Relaxed surfaces of Ge2VO6 (Cmmm)

Miller indices refer to the conventional cell with roughly a = 6.3 Å, b = 6.2 Å, c = 8.7 Å. A slab's termination, or an adsorbate's site, needn't be the most stable one. Unless it was free, the lattice is the bulk crystal's, which may come from another functional.

A (100) slab (12 Ge, 36 O and 6 V atoms, net moment 2 μB), relaxed in r2SCAN+U with the first 18 atoms held:
54
Lattice="6.2424 0 0 0 8.7206 0 0 0 23.2691" pbc="T T F"
O 6.235 0.001 6.004
O 6.229 2.885 5.996
O 0 5.827 6.032
Ge 6.236 4.342 7.043
O 1.955 1.43 7.094
O 4.278 1.429 7.116
Ge 6.236 1.443 7.07
O 1.934 4.358 7.093
O 4.295 4.362 7.097
O 1.95 7.292 7.118
O 4.274 7.291 7.096
Ge 6.234 7.288 7.076
Ge 3.114 0 7.34
V 3.116 2.903 7.399
V 3.113 5.817 7.399
O 6.242 2.921 8.474
O 6.231 5.818 8.511
O 6.235 8.719 8.477
O 3.115 0.001 9.16
O 3.113 2.893 9.167
O 3.116 5.836 9.168
Ge 6.235 0.004 10.385
O 1.26 1.437 10.377
Ge 3.115 1.413 10.382
O 4.971 1.439 10.377
V 6.237 2.919 10.399
O 1.307 4.368 10.381
Ge 3.115 4.364 10.384
O 4.922 4.362 10.382
V 6.235 5.81 10.367
O 1.258 7.29 10.394
Ge 3.113 7.316 10.387
O 4.969 7.291 10.395
O 3.115 0.007 11.608
O 3.113 2.895 11.597
O 3.116 5.834 11.598
O 6.237 0.009 12.295
O 0 2.915 12.257
O 6.231 5.804 12.295
Ge 3.113 0.007 13.427
V 3.117 2.913 13.369
V 3.112 5.824 13.369
O 1.955 1.436 13.675
O 4.278 1.433 13.652
Ge 6.237 1.437 13.697
O 1.941 4.366 13.679
O 4.289 4.37 13.678
Ge 6.236 4.386 13.72
O 1.951 7.302 13.655
O 4.272 7.301 13.679
Ge 6.234 7.285 13.701
O 6.229 2.903 14.734
O 6.236 0.005 14.77
O 6.241 5.84 14.771
